Relaxed surfaces of ZnTeGa2As3In (Pmn21)

Miller indices refer to the conventional cell with roughly a = 4.1 Å, b = 14.4 Å, c = 6.8 Å. A slab's termination, or an adsorbate's site, needn't be the most stable one. Unless it was free, the lattice is the bulk crystal's, which may come from another functional.

A (100) slab (18 As, 12 Ga, 6 In, 6 Te and 6 Zn atoms), relaxed in r2SCAN+rVV10:
48
Lattice="6.7875 0 0 0 14.4446 0 0 0 24.6095" pbc="T T F"
Te 0.834 0.571 6.842
As 0.674 7.838 6.76
As 4.281 3.187 7.095
As 4.336 10.405 7.123
In 3.122 8.155 7.523
Zn 3.264 1.096 7.559
Ga 6.596 9.853 7.745
Ga 6.494 2.718 7.783
In 0.021 6.627 9.018
Zn 0.154 13.7 9.04
Ga 3.49 4.104 9.214
As 4.185 6.462 9.191
Ga 3.411 11.243 9.223
Te 4.292 13.779 9.183
As 0.979 4.147 9.276
As 0.939 11.395 9.257
Te 0.912 0.626 11.204
As 0.802 7.951 11.181
Zn 3.554 0.757 11.298
As 4.322 3.056 11.29
Ga 6.779 3.147 11.315
In 3.429 7.82 11.319
Ga 0.07 10.293 11.303
As 4.363 10.3 11.292
As 0.969 4.145 13.317
Ga 3.463 4.151 13.306
In 0.036 6.625 13.291
Ga 3.385 11.298 13.294
As 0.928 11.388 13.319
Zn 0.161 13.687 13.311
As 4.196 6.494 13.429
Te 4.305 13.818 13.405
As 4.373 10.298 15.334
Te 0.899 0.665 15.426
As 4.333 3.049 15.353
Ga 0.017 3.202 15.386
As 0.791 7.982 15.419
Ga 0.097 10.341 15.395
Zn 3.547 0.744 15.57
In 3.414 7.818 15.591
Ga 3.1 11.726 16.827
Ga 3.202 4.592 16.864
In 6.516 6.29 17.086
Zn 6.658 13.348 17.051
As 0.942 4.039 17.486
As 0.887 11.258 17.514
As 4.067 6.606 17.85
Te 4.228 13.874 17.768

A (160) slab (30 As, 20 Ga, 10 In, 10 Te and 10 Zn atoms), relaxed in r2SCAN+rVV10:
80
Lattice="6.7875 0 0 0 28.5676 0 0 0 22.9487" pbc="T T F"
As 4.078 13.958 6.885
Te 4.161 28.293 6.938
Te 0.842 2.472 7.15
As 0.931 9.07 7.091
As 0.909 23.315 7.099
As 0.688 16.874 7.204
As 4.336 6.658 7.343
As 4.374 20.862 7.338
Zn 6.549 0.209 7.65
In 6.464 14.546 7.664
Ga 3.181 8.705 7.831
In 3.118 16.192 7.753
Ga 3.13 22.854 7.792
Zn 3.287 1.955 7.852
Ga 6.623 7.115 7.955
Ga 6.658 21.352 7.995
Zn 0.17 24.523 9.066
In 0.066 10.389 9.211
As 4.221 10.441 9.151
In 3.424 12.961 9.249
Te 4.322 24.768 9.172
Te 0.898 27.12 9.283
Zn 3.553 27.36 9.325
As 1.003 5.591 9.447
Ga 3.507 5.632 9.418
As 0.788 12.928 9.388
Ga 3.444 19.856 9.368
Ga 0.014 3.342 9.522
As 4.332 3.317 9.518
Ga 0.106 17.563 9.491
As 4.375 17.592 9.592
As 0.98 19.865 9.553
As 0.961 2.094 11.437
As 4.229 6.791 11.442
In 3.462 9.294 11.394
Te 0.951 23.596 11.42
Zn 3.598 23.661 11.449
As 4.311 28.357 11.431
Ga 3.47 2.12 11.483
As 0.835 9.373 11.506
Ga 0.077 14.043 11.466
As 4.355 14.07 11.512
Ga 3.387 16.348 11.474
As 0.917 16.374 11.518
Zn 0.205 21.07 11.5
Te 4.345 21.135 11.529
Ga 6.781 28.384 11.475
In 0.068 6.87 11.554
As 0.939 12.846 13.431
Ga 3.408 12.822 13.426
As 4.374 24.866 13.396
As 0.981 27.139 13.357
Ga 0.113 10.532 13.531
As 4.397 10.572 13.501
Ga 3.5 27.168 13.458
As 4.182 3.236 13.56
Zn 0.16 17.371 13.624
Ga 0.05 24.875 13.581
In 0.03 3.202 13.7
In 3.459 5.774 13.738
Te 4.291 17.611 13.666
As 0.827 5.723 13.797
Te 0.929 19.964 13.777
Zn 3.564 20.208 13.883
Ga 3.23 9.049 14.994
Ga 3.264 23.379 14.954
Ga 6.575 7.458 15.118
Zn 6.68 14.209 15.097
Ga 6.524 21.878 15.157
In 6.511 28.539 15.195
In 3.07 1.618 15.284
Zn 3.155 15.955 15.299
As 0.943 9.506 15.605
As 0.98 23.869 15.61
As 4.082 27.857 15.745
Te 4.236 13.692 15.799
As 4.325 7.093 15.857
As 4.302 21.417 15.85
Te 0.767 16.438 16.01
As 0.685 2.205 16.064

A (120) slab (18 As, 12 Ga, 6 In, 6 Te and 6 Zn atoms), relaxed in r2SCAN+rVV10:
48
Lattice="6.7875 0 0 0 16.6176 0 0 0 22.804" pbc="T T F"
Te 0.763 1.642 6.948
As 0.604 10.055 6.896
As 0.871 5.601 7.041
As 0.847 13.92 7.067
In 3.028 9.934 7.652
Zn 3.159 1.755 7.766
Ga 3.08 5.645 7.868
Ga 3.028 13.867 7.873
In 0.135 7.834 8.244
Zn 0.277 15.979 8.204
As 4.251 7.717 8.284
Te 4.352 16.102 8.302
Ga 0.077 3.755 8.436
Ga 0.179 11.963 8.4
As 4.353 3.687 8.527
As 4.401 11.988 8.555
As 0.981 3.592 10.74
Ga 3.479 3.618 10.85
In 3.451 7.836 10.837
As 0.819 7.94 10.794
As 0.936 11.925 10.776
Ga 3.398 11.852 10.83
Te 0.93 16.156 10.774
Zn 3.572 16.281 10.87
Zn 0.178 13.908 11.934
As 4.33 1.646 12.028
Ga 0.004 1.719 11.974
As 4.213 5.631 12.01
In 0.057 5.735 11.967
Ga 0.085 9.954 11.954
Te 4.324 14.033 12.03
As 4.374 9.979 12.064
As 1.007 1.584 14.249
As 0.959 9.885 14.277
Ga 3.573 1.608 14.404
Ga 3.471 9.816 14.368
As 0.857 5.854 14.52
Te 0.958 14.087 14.502
In 3.528 5.737 14.56
Zn 3.67 14.209 14.6
Ga 6.474 7.927 14.936
Ga 6.422 16.322 14.931
Zn 6.553 11.816 15.038
In 6.422 3.638 15.152
As 4.241 16.269 15.737
As 4.265 7.97 15.763
As 3.998 3.516 15.908
Te 4.157 11.929 15.856

A (110) slab (18 As, 12 Ga, 6 In, 6 Te and 6 Zn atoms), relaxed in r2SCAN+rVV10:
48
Lattice="6.7875 0 0 0 15.0174 0 0 0 25.9089" pbc="T T F"
As 0.934 5.002 7.119
As 4.07 7.577 7.47
Te 0.767 1.143 7.875
Ga 3.179 5.384 7.876
In 6.518 7.058 8.118
Zn 3.16 1.484 8.637
Ga 0.077 3.511 8.867
As 4.357 3.529 8.934
As 0.846 12.026 8.998
Zn 0.276 14.283 9.662
Te 4.351 14.419 9.69
Ga 3.041 12.144 9.785
In 3.407 8.134 9.965
As 0.785 8.298 10.152
Ga 0.094 10.58 10.811
As 4.372 10.453 10.881
As 0.973 3.981 11.124
Ga 3.469 4.028 11.201
As 4.2 6.305 11.712
In 0.043 6.37 11.796
Te 0.925 0.064 12.115
Zn 3.571 0.174 12.145
As 4.33 2.378 12.802
Ga 0.001 2.486 12.79
Ga 3.395 10.846 13.119
As 0.936 10.954 13.107
Zn 0.177 13.158 13.764
Te 4.319 13.268 13.793
In 3.437 6.962 14.113
As 0.806 7.027 14.197
Ga 0.075 9.304 14.708
As 4.367 9.351 14.785
As 0.978 2.879 15.028
Ga 3.488 2.752 15.098
As 4.179 5.034 15.757
In 0.013 5.198 15.944
Ga 6.435 1.188 16.124
Te 0.958 13.93 16.219
Zn 3.67 14.066 16.246
As 4.239 1.306 16.911
As 0.963 9.803 16.975
Ga 3.471 9.821 17.042
Zn 6.553 11.848 17.272
In 3.124 6.273 17.791
Ga 6.572 7.948 18.033
Te 4.161 12.188 18.034
As 0.676 5.755 18.439
As 4.327 8.33 18.789

A (110) slab (18 As, 12 Ga, 6 In, 6 Te and 6 Zn atoms), relaxed in r2SCAN+rVV10:
48
Lattice="6.7875 0 0 0 15.0174 0 0 0 25.9374" pbc="T T F"
As 0.885 11.95 7.119
Te 4.235 14.537 7.581
As 0.603 8.166 7.82
Ga 3.081 12.23 7.919
Zn 6.664 13.831 8.137
In 3.029 8.282 8.577
Ga 0.178 10.353 8.844
As 0.877 3.941 9.008
As 4.404 10.482 8.98
As 4.257 6.266 9.695
In 0.139 6.38 9.694
Ga 3.101 4.149 9.788
Zn 3.537 0.205 10.036
Te 0.89 0.134 10.14
Ga 0.015 2.598 10.836
As 4.334 2.366 10.869
As 0.927 10.95 11.141
Ga 3.388 10.899 11.216
Zn 0.164 13.168 11.746
Te 4.309 13.341 11.772
In 3.458 6.977 12.147
As 0.824 7.113 12.142
Ga 0.082 9.358 12.794
As 4.372 9.353 12.843
As 0.979 2.855 13.095
Ga 3.476 2.85 13.143
As 4.218 5.095 13.795
In 0.064 5.231 13.791
Te 0.915 13.884 14.166
Zn 3.557 14.058 14.192
Ga 6.782 1.309 14.722
As 4.321 1.258 14.797
Ga 3.409 9.611 15.101
As 0.94 9.842 15.068
Te 4.284 12.075 15.797
Zn 0.144 12.003 15.901
Ga 6.494 8.059 16.149
In 3.533 5.828 16.244
As 0.863 5.942 16.243
As 4.271 8.267 16.929
As 1.011 1.726 16.957
Ga 3.572 1.855 17.093
In 6.423 3.926 17.361
Zn 3.271 13.395 17.801
Ga 6.475 14.995 18.018
As 3.997 4.043 18.118
Te 0.841 12.689 18.356
As 4.279 0.258 18.818

A (010) slab (12 As, 8 Ga, 4 In, 4 Te and 4 Zn atoms), relaxed in r2SCAN+rVV10 with the first 16 atoms held:
32
Lattice="4.1078 0 0 0 6.7875 0 0 0 40.9426" pbc="T T F"
As 0 4.155 14.413
In 0 6.763 14.548
In 2.054 3.369 15.789
As 2.054 0.761 15.924
Ga 2.054 0.002 18.241
As 2.054 4.297 18.259
Ga 0 3.321 19.247
As 0 0.864 19.328
Zn 0 0.096 21.615
Te 0 4.259 21.742
Te 2.054 0.866 23.04
Zn 2.054 3.49 23.167
As 2.054 4.257 25.454
Ga 2.054 6.714 25.534
As 0 0.903 26.522
Ga 0 3.396 26.54
Te 0 4.042 7.015
Zn 0 6.375 7.873
Te 2.054 0.907 8.641
Zn 2.054 3.65 8.591
As 2.054 4.256 10.96
Ga 2.054 6.709 11.14
As 0 0.918 12.097
Ga 0 3.418 12.077
As 0 4.166 28.861
In 0 6.78 28.997
In 2.054 3.359 30.224
As 2.054 0.75 30.376
Ga 2.054 0.086 32.741
As 2.054 4.315 32.746
Ga 0 3.04 33.236
As 0 0.782 33.954
